Relaxed structures from a DFT study of interstitial H next to interstitial H in AlN (P63mc)

They can include metastable forms, forms that only their symmetry keeps from distorting, and reference structures, such as a clean host or a free molecule. Many lattices were held, and may come from another functional. Learned potentials proposed many of the starting structures, and made any amorphous part.

A supercell with the defect (80 Al, 2 H and 80 N atoms, charge -1, net moment 1 μB), relaxed in HSE06:
162
Lattice="-12.4285 0 0 6.2142 -5.3817 9.9579 -1.5536 13.4542 0" pbc="T T T"
Al -12.418 1.765 0
Al -10.988 9.931 0.04
Al -1.44 9.931 0.04
Al -12.428 12.424 0.042
H -12.427 10.761 0.602
N -7.764 -0.896 1.903
N -4.66 -0.897 1.901
N -1.557 -0.895 1.906
N -9.318 1.796 1.899
N -6.212 1.792 1.894
N -3.108 1.792 1.895
N -0.004 1.798 1.905
N -10.876 4.481 1.897
N -7.767 4.482 1.889
N -4.659 4.482 1.889
N -1.553 4.482 1.894
N -9.32 7.169 1.898
N -6.214 7.176 1.892
N -3.107 7.17 1.897
N 0.001 7.169 1.9
N -7.764 9.867 1.897
N -4.664 9.868 1.898
N -10.875 -0.862 1.964
N -10.844 9.848 1.961
N -1.583 9.848 1.962
Al -10.874 0.913 2.503
Al -7.77 0.896 2.486
Al -4.659 0.895 2.484
Al -1.553 0.897 2.491
Al -9.322 3.586 2.478
Al -6.214 3.586 2.474
Al -3.105 3.586 2.478
Al -0.002 3.588 2.489
Al -10.875 6.276 2.486
Al -7.768 6.277 2.473
Al -4.66 6.277 2.473
Al -1.554 6.277 2.484
Al -9.307 8.962 2.496
Al -6.214 8.974 2.476
Al -3.121 8.962 2.497
Al 0 8.972 2.5
Al -10.879 11.657 2.502
Al -7.769 11.657 2.49
Al -4.66 11.657 2.491
Al -1.55 11.658 2.503
N -9.318 -1.792 4.406
N -6.213 -1.796 4.392
N -3.108 -1.796 4.394
N -0.005 -1.79 4.407
N -7.771 0.896 4.385
N -4.657 0.894 4.383
N -1.555 0.899 4.395
N 1.554 0.912 4.408
N -9.326 3.586 4.374
N -6.214 3.583 4.367
N -3.102 3.583 4.372
N -0.002 3.591 4.392
N -7.768 6.277 4.368
N -4.66 6.276 4.368
N -1.553 6.274 4.383
N 1.552 6.274 4.385
N -9.31 8.965 4.398
N -6.214 8.975 4.373
N -3.12 8.966 4.398
N -0.001 8.963 4.403
Al -7.766 -0.897 4.981
Al -4.661 -0.898 4.979
Al -1.557 -0.896 4.984
Al 1.554 -0.89 4.976
Al -9.318 1.801 4.985
Al -6.214 1.79 4.966
Al -3.109 1.797 4.981
Al -0.002 1.799 4.986
Al -7.77 4.482 4.953
Al -4.657 4.481 4.952
Al -1.558 4.484 4.981
Al 1.557 4.482 4.981
Al -9.32 7.172 4.97
Al -6.214 7.179 4.952
Al -3.108 7.172 4.969
Al 0 7.17 4.979
Al -7.762 9.862 4.984
Al -4.667 9.862 4.985
Al -1.559 9.863 4.973
Al 1.558 9.862 4.973
N -7.785 4.472 6.83
N -4.641 4.471 6.829
N -6.214 7.195 6.83
N -6.209 -3.592 6.884
N -3.111 -3.592 6.885
N 0 -3.587 6.877
N 3.108 -3.589 6.877
N -7.764 -0.9 6.88
N -4.66 -0.901 6.878
N -1.558 -0.895 6.885
N 1.554 -0.892 6.88
N -6.213 1.781 6.852
N -3.109 1.796 6.881
N -0.003 1.796 6.885
N 3.112 1.798 6.885
N -1.556 4.482 6.882
N 1.556 4.481 6.883
N -9.329 7.177 6.856
N -3.098 7.176 6.855
N 0 7.171 6.877
Al -6.213 3.59 7.441
Al -7.763 6.275 7.443
Al -4.664 6.275 7.442
Al -6.212 -1.801 7.47
Al -3.11 -1.801 7.471
Al 0 -1.792 7.462
Al 3.107 -1.795 7.461
Al -7.762 0.898 7.466
Al -4.665 0.896 7.465
Al -1.559 0.901 7.472
Al 1.557 0.904 7.468
Al -3.12 3.595 7.487
Al -0.001 3.593 7.474
Al 3.121 3.596 7.488
Al -1.558 6.279 7.466
Al 1.558 6.279 7.467
Al -6.214 8.951 7.489
Al -3.107 8.963 7.463
Al 0 8.968 7.461
Al 3.108 8.962 7.463
H -6.21 5.377 8.34
N -6.214 3.475 9.312
N -7.861 6.332 9.313
N -4.567 6.333 9.313
N -4.661 -4.535 9.387
N -1.539 -4.47 9.364
N 1.552 -4.481 9.365
N 4.647 -4.471 9.366
N -6.211 -1.812 9.37
N -3.107 -1.811 9.369
N 0.002 -1.783 9.364
N 3.102 -1.793 9.363
N -4.654 0.871 9.365
N -1.561 0.904 9.37
N 1.559 0.911 9.368
N 4.656 0.873 9.366
N -3.145 3.61 9.384
N -0.001 3.596 9.372
N 3.146 3.612 9.385
N -1.539 6.283 9.365
N 1.538 6.284 9.366
Al -1.56 -0.896 9.948
Al 1.556 -0.885 9.947
Al -3.117 -3.617 9.954
Al 0.003 -3.578 9.95
Al 3.102 -3.583 9.951
Al -4.658 -0.914 9.955
Al 4.661 -0.912 9.952
Al -6.213 1.752 9.953
Al -3.124 1.813 9.954
Al -0.001 1.802 9.95
Al 3.124 1.816 9.952
Al -1.575 4.488 9.954
Al 1.575 4.489 9.954
Al -3.076 7.193 9.954
Al -0.001 7.176 9.956
Al 3.077 7.193 9.955
